Relaxed structures from a DFT study of an adlayer of CH3 on Al-terminated Al3Ti(110)

They can include metastable forms and reference structures, such as a clean host or a free molecule. Learned potentials proposed many of the starting structures, and made any amorphous part.

A slab (Al66C12H36Ti18), relaxed in rev-vdW-DF2 with the first 48 atoms held:
132
Lattice="10.842 0 0 -2.7105 12.9145 0 0 0 25" pbc="T T F"
Al 1.355 2.152 6
Al 4.066 2.152 6
Al 6.776 2.152 6
Al 9.487 2.152 6
Al -1.355 6.457 6
Al 1.355 6.457 6
Al 4.066 6.457 6
Al 6.776 6.457 6
Al -1.355 10.762 6
Al 1.355 10.762 6
Al 4.066 10.762 6
Al 6.776 10.762 6
Al 0 0 7.355
Ti 2.711 0 7.355
Al 5.421 0 7.355
Ti 8.132 0 7.355
Ti 0 4.305 7.355
Al 2.71 4.305 7.355
Ti 5.421 4.305 7.355
Al 8.132 4.305 7.355
Al 0 8.61 7.355
Ti 2.711 8.61 7.355
Al 5.421 8.61 7.355
Ti 8.131 8.61 7.355
Al 1.355 2.152 8.71
Al 4.066 2.152 8.71
Al 6.776 2.152 8.71
Al 9.487 2.152 8.71
Al -1.355 6.457 8.71
Al 1.355 6.457 8.71
Al 4.066 6.457 8.71
Al 6.776 6.457 8.71
Al -1.355 10.762 8.71
Al 1.355 10.762 8.71
Al 4.066 10.762 8.71
Al 6.776 10.762 8.71
Ti 0 0 10.066
Al 2.711 0 10.066
Ti 5.421 0 10.066
Al 8.132 0 10.066
Al 0 4.305 10.066
Ti 2.71 4.305 10.066
Al 5.421 4.305 10.066
Ti 8.132 4.305 10.066
Ti 0 8.61 10.066
Al 2.711 8.61 10.066
Ti 5.421 8.61 10.066
Al 8.131 8.61 10.066
Al 1.349 2.14 11.416
Al 4.089 2.182 11.351
Al 9.488 2.165 11.42
Al -1.347 6.418 11.358
Al 4.029 6.429 11.449
Al 6.768 6.416 11.449
Al -1.359 10.787 11.424
Al 1.402 10.798 11.417
Al 6.769 10.782 11.35
Al 6.785 2.158 11.457
Al 4.104 10.756 11.523
Al 1.332 6.461 11.561
Ti 2.773 0.01 12.706
Ti 8.136 8.592 12.749
Ti 2.7 8.65 12.725
Ti 5.533 12.896 12.734
Al 5.491 0.027 12.796
Ti -0.042 4.292 12.755
Al 2.649 4.253 12.789
Ti 5.365 4.272 12.843
Al -0.042 8.779 12.839
Al 0.089 0.042 12.906
Al 8.074 4.243 12.944
Al 5.447 8.456 12.854
Al 4.097 2.03 13.947
Al -1.273 6.558 13.933
Al 6.76 10.624 13.923
Al 1.439 2.083 14.228
Al 9.55 2.183 14.184
Al 3.746 6.495 14.187
Al 1.508 10.878 14.172
Al 6.86 1.898 14.25
Al 6.821 6.424 14.269
Al -1.365 10.823 14.257
H 8.31 0.033 14.758
H 0.13 4.303 14.791
Al 1.432 8.066 14.917
Al 3.936 9.377 14.884
H 5.174 4.402 14.959
C -0.122 5.37 15.082
C 5.69 11.858 15.077
C 4.533 3.513 15.232
H 0.836 5.761 15.446
H 3.569 3.915 15.542
H 4.692 11.608 15.455
H -0.768 5.213 15.964
H 6.346 11.964 15.961
H 5.031 3.108 16.117
C 1.722 11.505 16.082
C 6.558 1.511 16.215
C 1.782 1.967 16.222
C 9.465 2.488 16.187
C 3.452 6.18 16.182
C -1.689 10.92 16.248
H 1.025 12.344 16.239
C 6.974 6.362 16.279
H 2.736 11.886 16.271
H 5.548 1.12 16.4
H 2.791 1.588 16.447
H 8.632 3.166 16.423
H 2.664 5.433 16.37
H -0.457 2.958 16.548
H -2.284 11.821 16.471
H 7.272 0.752 16.561
H 4.372 5.801 16.65
H 8.014 6.523 16.606
H 8.588 10.041 16.6
H 1.064 1.263 16.669
H 1.67 2.937 16.734
H 6.643 5.391 16.684
H 3.161 7.08 16.738
H 6.364 7.153 16.743
H 9.317 1.556 16.753
H 6.701 2.397 16.85
C 0.752 8.11 16.779
H -0.226 8.611 16.822
C 4.556 9.466 16.772
H 5.654 9.537 16.814
H 1.505 10.736 16.837
H -0.76 10.992 16.831
H 0.64 7.104 17.207
H 4.146 10.349 17.285
H 4.261 8.58 17.351
H 1.443 8.668 17.43

A slab (Al66C12H36Ti18), relaxed in rev-vdW-DF2 with the first 48 atoms held:
132
Lattice="10.842 0 0 -2.7105 12.9145 0 0 0 25" pbc="T T F"
Al 1.355 2.152 6
Al 4.066 2.152 6
Al 6.776 2.152 6
Al 9.487 2.152 6
Al -1.355 6.457 6
Al 1.355 6.457 6
Al 4.066 6.457 6
Al 6.776 6.457 6
Al -1.355 10.762 6
Al 1.355 10.762 6
Al 4.066 10.762 6
Al 6.776 10.762 6
Al 0 0 7.355
Ti 2.711 0 7.355
Al 5.421 0 7.355
Ti 8.132 0 7.355
Ti 0 4.305 7.355
Al 2.71 4.305 7.355
Ti 5.421 4.305 7.355
Al 8.132 4.305 7.355
Al 0 8.61 7.355
Ti 2.711 8.61 7.355
Al 5.421 8.61 7.355
Ti 8.131 8.61 7.355
Al 1.355 2.152 8.71
Al 4.066 2.152 8.71
Al 6.776 2.152 8.71
Al 9.487 2.152 8.71
Al -1.355 6.457 8.71
Al 1.355 6.457 8.71
Al 4.066 6.457 8.71
Al 6.776 6.457 8.71
Al -1.355 10.762 8.71
Al 1.355 10.762 8.71
Al 4.066 10.762 8.71
Al 6.776 10.762 8.71
Ti 0 0 10.066
Al 2.711 0 10.066
Ti 5.421 0 10.066
Al 8.132 0 10.066
Al 0 4.305 10.066
Ti 2.71 4.305 10.066
Al 5.421 4.305 10.066
Ti 8.132 4.305 10.066
Ti 0 8.61 10.066
Al 2.711 8.61 10.066
Ti 5.421 8.61 10.066
Al 8.131 8.61 10.066
Al 1.372 2.188 11.429
Al 4.095 2.202 11.356
Al 1.316 6.433 11.351
Al 6.748 6.441 11.412
Al 4.033 6.455 11.415
Al 4.089 10.717 11.42
Al 6.786 10.724 11.37
Al 1.323 10.751 11.43
Al 9.478 2.181 11.46
Al 9.469 6.462 11.46
Al 6.785 2.157 11.601
Al -1.383 10.786 11.551
Ti 2.774 0.035 12.708
Ti 5.376 4.331 12.746
Ti 2.637 8.595 12.704
Ti 8.02 8.617 12.73
Ti 5.472 12.859 12.7
Ti 0.011 4.343 12.844
Al 2.732 4.273 12.806
Al -0.071 8.627 12.816
Al 0.038 0.125 12.872
Al 8.147 4.419 12.901
Al 5.336 8.52 12.876
Al 2.762 12.732 12.931
Al 4.205 2.019 13.925
Al 1.306 6.581 13.939
Al 6.791 10.939 13.963
Al 1.476 2.138 14.217
Al 9.314 2.129 14.214
Al 6.7 6.399 14.203
Al 3.969 6.506 14.233
Al 9.388 6.729 14.248
Al 4.062 10.557 14.247
Al 1.208 10.759 14.203
H 5.679 4.169 14.795
H 7.952 8.623 14.771
H 0.197 4.239 14.985
Al -0.922 12.347 15.011
Al 7.335 0.324 15.065
C 5.347 3.137 15.114
C 7.859 9.707 15.098
C 0.895 5.088 15.228
H 6.278 2.661 15.441
H -1.972 9.998 15.398
H 1.843 4.639 15.524
H 4.743 3.354 16.012
H 7.254 9.575 16.013
H 0.446 5.542 16.117
C 1.011 10.215 16.148
C 1.9 2.306 16.214
C 9.152 2.587 16.187
C 6.819 6.082 16.202
C 3.629 6.524 16.233
C -1.11 7.145 16.2
C 4.459 10.196 16.21
H -0.112 7.585 16.348
H 4.687 9.121 16.273
H 1.661 9.344 16.329
H 8.157 2.995 16.424
H 2.591 3.15 16.366
H 7.7 5.468 16.432
H -0.011 9.918 16.429
H 9.881 3.366 16.455
H 2.653 6.967 16.485
H 8.996 7.883 16.547
H 2.419 1.43 16.628
H 5.936 5.537 16.557
H 5.32 10.743 16.624
H 3.658 5.509 16.662
H 4.398 7.118 16.746
H 1.013 2.496 16.838
H 6.896 7.017 16.778
H 1.324 11.02 16.835
C 6.641 0.425 16.914
H 9.327 1.727 16.855
H -1.2 6.269 16.858
H 3.597 10.394 16.86
C -1.648 12.202 16.853
H 0.232 0 16.985
H 2.937 12.864 16.973
H -2.011 11.2 17.117
H 6.548 1.458 17.277
H -0.869 12.47 17.584
H 4.594 12.8 17.608

A slab (Al66C12H36Ti18), relaxed in rev-vdW-DF2 with the first 48 atoms held:
132
Lattice="10.842 0 0 -2.7105 12.9145 0 0 0 25" pbc="T T F"
Al 1.355 2.152 6
Al 4.066 2.152 6
Al 6.776 2.152 6
Al 9.487 2.152 6
Al -1.355 6.457 6
Al 1.355 6.457 6
Al 4.066 6.457 6
Al 6.776 6.457 6
Al -1.355 10.762 6
Al 1.355 10.762 6
Al 4.066 10.762 6
Al 6.776 10.762 6
Al 0 0 7.355
Ti 2.711 0 7.355
Al 5.421 0 7.355
Ti 8.132 0 7.355
Ti 0 4.305 7.355
Al 2.71 4.305 7.355
Ti 5.421 4.305 7.355
Al 8.132 4.305 7.355
Al 0 8.61 7.355
Ti 2.711 8.61 7.355
Al 5.421 8.61 7.355
Ti 8.131 8.61 7.355
Al 1.355 2.152 8.71
Al 4.066 2.152 8.71
Al 6.776 2.152 8.71
Al 9.487 2.152 8.71
Al -1.355 6.457 8.71
Al 1.355 6.457 8.71
Al 4.066 6.457 8.71
Al 6.776 6.457 8.71
Al -1.355 10.762 8.71
Al 1.355 10.762 8.71
Al 4.066 10.762 8.71
Al 6.776 10.762 8.71
Ti 0 0 10.066
Al 2.711 0 10.066
Ti 5.421 0 10.066
Al 8.132 0 10.066
Al 0 4.305 10.066
Ti 2.71 4.305 10.066
Al 5.421 4.305 10.066
Ti 8.132 4.305 10.066
Ti 0 8.61 10.066
Al 2.711 8.61 10.066
Ti 5.421 8.61 10.066
Al 8.131 8.61 10.066
Al 1.368 6.487 11.344
Al 6.77 10.716 11.345
Al 4.116 2.13 11.437
Al 1.371 2.186 11.392
Al 6.79 2.174 11.35
Al 9.486 2.167 11.418
Al 6.78 6.46 11.442
Al 1.351 10.74 11.431
Al 4.069 10.726 11.434
Al 4.049 6.406 11.475
Al -1.34 6.496 11.452
Al -1.405 10.801 11.46
Ti 2.716 0.039 12.649
Ti 0.052 4.307 12.717
Ti 5.438 12.898 12.68
Ti 5.508 4.207 12.799
Ti 2.669 8.566 12.846
Ti 8.095 8.659 12.837
Al 0.013 0.099 12.857
Al 2.782 4.163 12.91
Al 8.225 4.362 12.853
Al 5.345 8.496 12.901
Al -0.079 8.783 12.919
Al 2.723 12.847 12.854
Al 6.812 1.977 13.946
Al 1.393 6.321 13.925
Al 6.782 10.898 13.924
Al 9.477 2.038 14.235
Al 1.365 2.12 14.196
Al 6.82 6.449 14.205
Al 4.106 10.819 14.233
Al 1.36 10.933 14.241
Al -1.286 11.097 14.239
Al 4.023 1.811 14.288
Al 4.139 6.182 14.252
Al -1.294 6.352 14.258
H 5.797 4.234 15.049
H 7.964 8.632 15.014
H 2.452 8.665 15
C 1.689 7.862 15.206
C 6.547 3.435 15.296
C 7.234 9.455 15.254
H 0.762 8.365 15.498
H 7.486 3.939 15.553
H 6.313 8.973 15.594
C 1.378 2.781 16.108
H 2.093 7.367 16.098
H 7.695 9.955 16.116
C -1.685 11.725 16.117
C 9.201 1.856 16.227
H 6.144 2.957 16.199
C 3.721 5.752 16.183
C -0.934 6.22 16.244
C 6.713 6.606 16.238
C 4.501 11.033 16.21
H 8.149 12.166 16.187
C 4.29 1.519 16.259
H 2.325 3.289 16.325
H 0.56 3.498 16.267
H 2.708 5.341 16.303
C 1.299 10.761 16.259
H -0.958 12.522 16.335
H 8.243 1.362 16.45
H 5.522 11.395 16.405
H 5.218 0.961 16.463
H 4.426 4.979 16.524
H 0.081 5.854 16.46
H 5.83 7.179 16.549
H 3.446 0.909 16.613
H 7.591 7.133 16.627
H 2.152 10.192 16.645
H 0.387 10.252 16.596
H 3.807 11.78 16.625
H 10.002 1.236 16.654
H 9.219 2.828 16.743
H 9.201 5.504 16.693
H 6.659 5.624 16.724
H 1.314 11.76 16.714
H 1.259 1.955 16.825
H -1.06 7.187 16.758
H 4.364 10.092 16.768
H 4.298 2.442 16.856
H 3.822 6.611 16.864
H -1.587 10.961 16.903

A slab (Al66C14H42Ti18), relaxed in rev-vdW-DF2 with the first 48 atoms held:
140
Lattice="10.842 0 0 -2.7105 12.9145 0 0 0 25" pbc="T T F"
Al 1.355 2.152 6
Al 4.066 2.152 6
Al 6.776 2.152 6
Al 9.487 2.152 6
Al -1.355 6.457 6
Al 1.355 6.457 6
Al 4.066 6.457 6
Al 6.776 6.457 6
Al -1.355 10.762 6
Al 1.355 10.762 6
Al 4.066 10.762 6
Al 6.776 10.762 6
Al 0 0 7.355
Ti 2.711 0 7.355
Al 5.421 0 7.355
Ti 8.132 0 7.355
Ti 0 4.305 7.355
Al 2.71 4.305 7.355
Ti 5.421 4.305 7.355
Al 8.132 4.305 7.355
Al 0 8.61 7.355
Ti 2.711 8.61 7.355
Al 5.421 8.61 7.355
Ti 8.131 8.61 7.355
Al 1.355 2.152 8.71
Al 4.066 2.152 8.71
Al 6.776 2.152 8.71
Al 9.487 2.152 8.71
Al -1.355 6.457 8.71
Al 1.355 6.457 8.71
Al 4.066 6.457 8.71
Al 6.776 6.457 8.71
Al -1.355 10.762 8.71
Al 1.355 10.762 8.71
Al 4.066 10.762 8.71
Al 6.776 10.762 8.71
Ti 0 0 10.066
Al 2.711 0 10.066
Ti 5.421 0 10.066
Al 8.132 0 10.066
Al 0 4.305 10.066
Ti 2.71 4.305 10.066
Al 5.421 4.305 10.066
Ti 8.132 4.305 10.066
Ti 0 8.61 10.066
Al 2.711 8.61 10.066
Ti 5.421 8.61 10.066
Al 8.131 8.61 10.066
Al 1.369 2.117 11.403
Al 6.737 2.171 11.404
Al 9.47 2.16 11.375
Al 1.33 6.439 11.433
Al 4.065 6.474 11.407
Al 6.783 6.492 11.411
Al -1.361 10.742 11.424
Al 1.373 10.734 11.427
Al 4.098 10.79 11.428
Al 4.07 2.143 11.545
Al 9.483 6.436 11.523
Al 6.787 10.809 11.513
Al 0.093 0.06 12.733
Al 7.986 4.264 12.731
Ti 5.361 4.395 12.731
Ti 8.155 8.627 12.714
Ti 0.027 12.84 12.681
Ti 8.171 0.112 12.755
Ti -0.066 4.201 12.751
Al 2.555 4.271 12.762
Al 0.075 8.62 12.842
Ti 2.765 8.574 12.837
Al 5.462 8.688 12.797
Al 2.774 12.894 12.869
Al 9.49 2.176 14.024
Al 6.601 2.146 14.093
Al 1.21 6.387 14.129
Al 4.117 6.411 14.056
Al 7.011 6.45 14.143
Al 4.147 10.781 14.107
Al 1.548 1.982 14.174
Al 1.32 10.678 14.245
Al -1.517 10.892 14.206
H 4.894 3.679 14.607
H -0.631 4.838 14.656
H 6.027 12.468 14.713
Al -1.432 7.829 14.852
Al 7.032 9.336 14.942
Al 3.757 0.524 14.965
C 4.268 4.553 14.952
C 9.092 0.533 15.129
C 9.693 3.921 15.062
H 3.006 8.622 15.137
H 3.294 4.109 15.202
H 8.697 4.285 15.345
C 3.727 7.816 15.419
H 10.085 0.293 15.525
H 4.649 8.326 15.704
H 4.749 4.849 15.898
H 8.426 0.756 15.969
H -0.589 3.692 15.977
C 6.681 2.385 16.096
C 1.354 5.969 16.103
C 6.868 6.04 16.128
C 4.33 11.206 16.064
C 1.254 2.175 16.18
C 1.29 10.332 16.247
C -1.836 11.35 16.161
H 3.768 12.14 16.204
H 6.753 4.956 16.259
H 2.234 5.346 16.313
H 3.294 7.332 16.303
H 7.594 2.917 16.401
H 5.35 11.384 16.418
H 7.989 11.7 16.38
H -1.156 12.177 16.411
H 0.222 1.939 16.48
H 5.825 2.942 16.496
H 1.464 3.206 16.504
H 0.475 5.42 16.459
H 1.767 9.367 16.466
H 6.692 1.412 16.605
H 6.001 6.53 16.596
H 0.271 10.299 16.637
H 7.752 6.341 16.705
H 1.436 6.874 16.715
H 3.878 10.431 16.695
H 1.893 1.516 16.774
C -1.045 7.767 16.797
H 1.83 11.098 16.812
C 4.109 0.701 16.909
C 6.62 9.266 16.896
H -1.634 10.526 16.858
H -0.061 8.192 17.018
H 5.557 9.152 17.131
H 5.074 0.289 17.228
H 4.061 1.749 17.238
H -1.069 6.745 17.199
H 7.139 8.404 17.332
H 9.051 8.359 17.342
H 3.325 0.143 17.447
H 6.973 10.166 17.417

A slab (Al66C14H42Ti18), relaxed in rev-vdW-DF2 with the first 48 atoms held:
140
Lattice="10.842 0 0 -2.7105 12.9145 0 0 0 25" pbc="T T F"
Al 1.355 2.152 6
Al 4.066 2.152 6
Al 6.776 2.152 6
Al 9.487 2.152 6
Al -1.355 6.457 6
Al 1.355 6.457 6
Al 4.066 6.457 6
Al 6.776 6.457 6
Al -1.355 10.762 6
Al 1.355 10.762 6
Al 4.066 10.762 6
Al 6.776 10.762 6
Al 0 0 7.355
Ti 2.711 0 7.355
Al 5.421 0 7.355
Ti 8.132 0 7.355
Ti 0 4.305 7.355
Al 2.71 4.305 7.355
Ti 5.421 4.305 7.355
Al 8.132 4.305 7.355
Al 0 8.61 7.355
Ti 2.711 8.61 7.355
Al 5.421 8.61 7.355
Ti 8.131 8.61 7.355
Al 1.355 2.152 8.71
Al 4.066 2.152 8.71
Al 6.776 2.152 8.71
Al 9.487 2.152 8.71
Al -1.355 6.457 8.71
Al 1.355 6.457 8.71
Al 4.066 6.457 8.71
Al 6.776 6.457 8.71
Al -1.355 10.762 8.71
Al 1.355 10.762 8.71
Al 4.066 10.762 8.71
Al 6.776 10.762 8.71
Ti 0 0 10.066
Al 2.711 0 10.066
Ti 5.421 0 10.066
Al 8.132 0 10.066
Al 0 4.305 10.066
Ti 2.71 4.305 10.066
Al 5.421 4.305 10.066
Ti 8.132 4.305 10.066
Ti 0 8.61 10.066
Al 2.711 8.61 10.066
Ti 5.421 8.61 10.066
Al 8.131 8.61 10.066
Al 1.378 2.134 11.411
Al 6.742 2.161 11.407
Al 9.474 2.161 11.361
Al 1.293 6.44 11.419
Al 4.07 6.474 11.404
Al 6.791 6.475 11.421
Al -1.363 10.748 11.427
Al 1.367 10.73 11.406
Al 4.117 10.784 11.438
Al 9.461 6.415 11.532
Al 6.786 10.792 11.52
Al 4.073 2.148 11.585
Al 0.111 0.073 12.724
Al 7.99 4.233 12.734
Ti 2.738 8.552 12.72
Ti 8.167 8.636 12.724
Ti 0.054 12.823 12.675
Ti 8.183 0.08 12.777
Ti -0.063 4.207 12.776
Al 2.555 4.359 12.761
Ti 5.34 4.432 12.759
Al 5.437 8.535 12.849
Al 0.05 8.579 12.809
Al 2.781 12.821 12.89
Al 9.549 2.097 13.969
Al 1.687 2.006 14.123
Al 6.565 2.111 14.082
Al 1.326 6.517 14.141
Al 4.119 10.6 14.143
Al 7.136 6.461 14.157
Al 1.338 10.558 14.19
Al -1.501 10.953 14.215
H 4.601 3.528 14.402
Al 4.1 6.648 14.386
H 6.163 12.392 14.736
C 4.366 4.551 14.84
H -0.545 4.66 14.843
Al 6.96 9.369 14.914
Al -1.442 8.023 14.951
Al 3.656 0.281 15.052
C 8.947 0.527 15.113
C 9.765 3.721 15.135
H 3.387 4.371 15.309
H 8.75 4.027 15.398
H 9.907 0.515 15.659
H 5.079 4.695 15.663
H 8.157 0.682 15.85
C 6.487 2.302 16.084
C 1.701 2.436 16.101
H -0.568 3.389 16.05
C 7.317 5.893 16.093
C 1.138 6.078 16.097
C 4.284 11.156 16.066
C -1.88 11.537 16.121
C 1.292 10.135 16.169
H 3.663 12.056 16.168
H 1.222 3.399 16.302
H 6.746 4.979 16.3
H 1.81 5.237 16.314
H 8.363 5.665 16.333
C 4.138 7.105 16.342
H 1.705 9.12 16.273
H 7.898 11.734 16.302
H -1.36 12.491 16.286
H 5.604 2.852 16.431
H 0.137 5.796 16.441
H 5.289 11.409 16.412
H 2.723 2.521 16.492
H 7.375 2.837 16.456
H 3.631 8.065 16.521
H 6.468 1.323 16.582
H 0.279 10.143 16.578
H 1.19 1.673 16.712
H 1.479 6.928 16.7
H 5.154 7.173 16.738
H 3.883 10.377 16.725
H 6.992 6.656 16.809
H 1.896 10.807 16.782
H 3.614 6.33 16.917
C -1.122 8.036 16.914
C 6.614 9.346 16.872
H -1.552 10.842 16.905
C 4.005 0.378 17.006
H 5.561 9.174 17.102
H -0.066 8.102 17.179
H 7.195 8.539 17.335
H 2.188 12.739 17.322
H 4.111 1.407 17.372
H 9.304 7.141 17.396
H -1.629 8.905 17.352
H 6.917 10.282 17.359
H 0.431 12.843 17.521

A slab (Al66C14H42Ti18), relaxed in rev-vdW-DF2 with the first 48 atoms held:
140
Lattice="10.842 0 0 -2.7105 12.9145 0 0 0 25" pbc="T T F"
Al 1.355 2.152 6
Al 4.066 2.152 6
Al 6.776 2.152 6
Al 9.487 2.152 6
Al -1.355 6.457 6
Al 1.355 6.457 6
Al 4.066 6.457 6
Al 6.776 6.457 6
Al -1.355 10.762 6
Al 1.355 10.762 6
Al 4.066 10.762 6
Al 6.776 10.762 6
Al 0 0 7.355
Ti 2.711 0 7.355
Al 5.421 0 7.355
Ti 8.132 0 7.355
Ti 0 4.305 7.355
Al 2.71 4.305 7.355
Ti 5.421 4.305 7.355
Al 8.132 4.305 7.355
Al 0 8.61 7.355
Ti 2.711 8.61 7.355
Al 5.421 8.61 7.355
Ti 8.131 8.61 7.355
Al 1.355 2.152 8.71
Al 4.066 2.152 8.71
Al 6.776 2.152 8.71
Al 9.487 2.152 8.71
Al -1.355 6.457 8.71
Al 1.355 6.457 8.71
Al 4.066 6.457 8.71
Al 6.776 6.457 8.71
Al -1.355 10.762 8.71
Al 1.355 10.762 8.71
Al 4.066 10.762 8.71
Al 6.776 10.762 8.71
Ti 0 0 10.066
Al 2.711 0 10.066
Ti 5.421 0 10.066
Al 8.132 0 10.066
Al 0 4.305 10.066
Ti 2.71 4.305 10.066
Al 5.421 4.305 10.066
Ti 8.132 4.305 10.066
Ti 0 8.61 10.066
Al 2.711 8.61 10.066
Ti 5.421 8.61 10.066
Al 8.131 8.61 10.066
Al 9.468 6.488 11.342
Al 1.374 2.137 11.421
Al 9.487 2.138 11.438
Al 4.056 2.172 11.424
Al 1.364 6.441 11.409
Al 4.089 6.468 11.435
Al 1.366 10.722 11.44
Al -1.315 10.764 11.399
Al 6.801 10.787 11.439
Al 6.748 2.131 11.454
Al 6.794 6.465 11.53
Al 4.072 10.749 11.462
Ti -0.057 4.275 12.728
Ti 5.37 4.346 12.725
Ti 2.72 8.55 12.676
Ti 8.22 8.613 12.731
Ti 0.061 12.913 12.677
Al 8.085 4.169 12.826
Al 2.633 4.304 12.832
Al 0.034 8.607 12.846
Al 5.442 8.649 12.809
Al -2.624 12.826 12.837
Al 2.845 12.875 12.774
Ti 8.202 0.074 12.885
Al 9.377 6.328 13.908
Al 1.32 2.212 14.119
Al -1.305 10.738 14.089
Al 6.419 2.265 14.184
Al 1.306 6.321 14.198
Al 4.146 6.666 14.235
Al 6.782 10.531 14.201
Al 3.892 10.554 14.199
H 0.727 11.941 14.285
C 1.401 12.862 14.279
H 3.454 0.869 14.376
Al 9.418 2.424 14.465
H 8.283 8.693 14.752
H 5.595 12.515 14.831
Al 6.61 5.164 14.859
Al 4.149 3.824 14.963
Al 1.765 8.966 15.017
C 8.916 0.504 15.135
C 8.418 7.62 15.107
H 1.948 12.802 15.22
H 9.862 0.104 15.522
H 7.46 7.385 15.583
H 9.15 7.765 15.924
H 8.351 0.866 16.005
C 1.605 1.705 16.047
C -0.99 11.099 16.039
C 6.093 1.704 16.103
C 1.065 5.97 16.182
C 4.465 7.183 16.169
C 6.751 10.307 16.213
C 3.71 11.034 16.163
H 6.476 0.696 16.297
H 0.831 0.969 16.311
H 2.572 1.239 16.28
H 1.015 4.874 16.27
H 5.448 7.666 16.277
H -0.021 11.557 16.276
H 5.023 1.677 16.355
C 9.492 3.094 16.362
H 9.892 4.112 16.443
H 3.724 7.945 16.446
H 2.731 11.464 16.421
H -1.768 11.806 16.36
H 5.91 9.662 16.498
H 4.482 11.743 16.489
H 0.118 6.371 16.575
H 7.668 9.812 16.556
H 1.471 2.576 16.701
H -1.099 10.196 16.651
H 6.558 2.386 16.83
H 8.496 3.072 16.82
C 7.127 5.293 16.778
H 1.878 6.335 16.823
H 3.829 10.137 16.789
H 6.653 11.245 16.775
H 10.134 2.421 16.948
C 3.812 3.867 16.917
H 8.205 5.45 16.902
H 4.398 6.379 16.913
C 1.266 9.036 16.934
H 0.288 8.569 17.117
H 2.963 4.511 17.175
H 3.623 2.875 17.344
H 6.863 4.376 17.322
H 6.604 6.126 17.267
H 1.232 10.06 17.323
H 4.708 4.27 17.412
H 2.007 8.479 17.528

A slab (Al66C14H42Ti18), relaxed in rev-vdW-DF2 with the first 48 atoms held:
140
Lattice="10.842 0 0 -2.7105 12.9145 0 0 0 25" pbc="T T F"
Al 1.355 2.152 6
Al 4.066 2.152 6
Al 6.776 2.152 6
Al 9.487 2.152 6
Al -1.355 6.457 6
Al 1.355 6.457 6
Al 4.066 6.457 6
Al 6.776 6.457 6
Al -1.355 10.762 6
Al 1.355 10.762 6
Al 4.066 10.762 6
Al 6.776 10.762 6
Al 0 0 7.355
Ti 2.711 0 7.355
Al 5.421 0 7.355
Ti 8.132 0 7.355
Ti 0 4.305 7.355
Al 2.71 4.305 7.355
Ti 5.421 4.305 7.355
Al 8.132 4.305 7.355
Al 0 8.61 7.355
Ti 2.711 8.61 7.355
Al 5.421 8.61 7.355
Ti 8.131 8.61 7.355
Al 1.355 2.152 8.71
Al 4.066 2.152 8.71
Al 6.776 2.152 8.71
Al 9.487 2.152 8.71
Al -1.355 6.457 8.71
Al 1.355 6.457 8.71
Al 4.066 6.457 8.71
Al 6.776 6.457 8.71
Al -1.355 10.762 8.71
Al 1.355 10.762 8.71
Al 4.066 10.762 8.71
Al 6.776 10.762 8.71
Ti 0 0 10.066
Al 2.711 0 10.066
Ti 5.421 0 10.066
Al 8.132 0 10.066
Al 0 4.305 10.066
Ti 2.71 4.305 10.066
Al 5.421 4.305 10.066
Ti 8.132 4.305 10.066
Ti 0 8.61 10.066
Al 2.711 8.61 10.066
Ti 5.421 8.61 10.066
Al 8.131 8.61 10.066
Al 1.369 2.117 11.404
Al 6.737 2.171 11.404
Al 9.471 2.16 11.375
Al 1.331 6.439 11.432
Al 4.065 6.474 11.409
Al 6.782 6.492 11.41
Al -1.36 10.742 11.424
Al 1.373 10.735 11.427
Al 4.098 10.791 11.428
Al 4.07 2.143 11.543
Al 9.484 6.436 11.524
Al 6.787 10.809 11.513
Al 0.093 0.058 12.733
Al 7.986 4.264 12.73
Ti 5.361 4.394 12.733
Ti 8.156 8.627 12.713
Ti 0.027 12.841 12.681
Ti 8.172 0.112 12.753
Ti -0.065 4.201 12.751
Al 2.556 4.271 12.761
Al 0.075 8.622 12.843
Ti 2.765 8.573 12.838
Al 5.461 8.687 12.797
Al 2.775 12.898 12.869
Al 9.491 2.176 14.024
Al 6.607 2.147 14.094
Al 1.21 6.389 14.128
Al 4.117 6.407 14.061
Al 7.011 6.453 14.142
Al 4.149 10.783 14.107
Al 1.548 1.983 14.174
Al 1.322 10.68 14.245
Al -1.513 10.894 14.207
H 4.893 3.675 14.609
H -0.632 4.841 14.653
H 6.019 12.473 14.714
Al -1.437 7.835 14.853
Al 7.029 9.346 14.938
Al 3.76 0.529 14.964
C 4.27 4.55 14.959
C 9.099 0.533 15.13
C 9.693 3.924 15.058
H 3.013 8.624 15.137
H 3.295 4.108 15.207
H 8.697 4.288 15.341
C 3.729 7.814 15.422
H 10.092 0.281 15.518
H 4.652 8.32 15.709
H 4.754 4.841 15.904
H 8.441 0.761 15.974
H -0.589 3.694 15.974
C 6.69 2.386 16.097
C 1.356 5.968 16.101
C 6.867 6.043 16.128
C 4.325 11.21 16.064
C 1.25 2.172 16.18
C 1.292 10.333 16.246
C -1.827 11.348 16.164
H 3.76 12.144 16.201
H 6.754 4.959 16.259
H 2.24 5.351 16.31
H 3.291 7.336 16.307
H 7.604 2.917 16.401
H 5.344 11.392 16.419
H 8.001 11.706 16.385
H -1.138 12.167 16.416
H 0.216 1.943 16.477
H 5.835 2.944 16.498
H 1.467 3.201 16.509
H 0.48 5.413 16.454
H 1.781 9.374 16.468
H 6.701 1.413 16.605
H 5.998 6.531 16.596
H 0.272 10.286 16.634
H 7.75 6.346 16.705
H 1.432 6.873 16.714
H 3.875 10.436 16.695
H 1.882 1.505 16.773
C -1.045 7.764 16.797
H 1.82 11.107 16.813
C 4.11 0.711 16.908
C 6.621 9.275 16.892
H -1.632 10.519 16.857
H -0.063 8.193 17.019
H 5.558 9.161 17.129
H 5.076 0.303 17.229
H 4.059 1.76 17.235
H -1.062 6.739 17.192
H 9.048 8.347 17.347
H 7.139 8.412 17.327
H 3.328 0.152 17.447
H 6.974 10.174 17.415
